Relaxed crystal structures

LuNbO4 (Cmcm), relaxed in PBE:
{"group": "Cmcm", "cell": {"a": 6.101, "b": 9.094, "c": 6.967}, "sites": [["Lu", "4a", 0, 0, 0], ["Nb", "4c", 0, 0.358, 0.25], ["O", "8g", 0.2632, 0.4732, 0.25], ["O", "8f", 0, 0.2395, 0.0413]]}
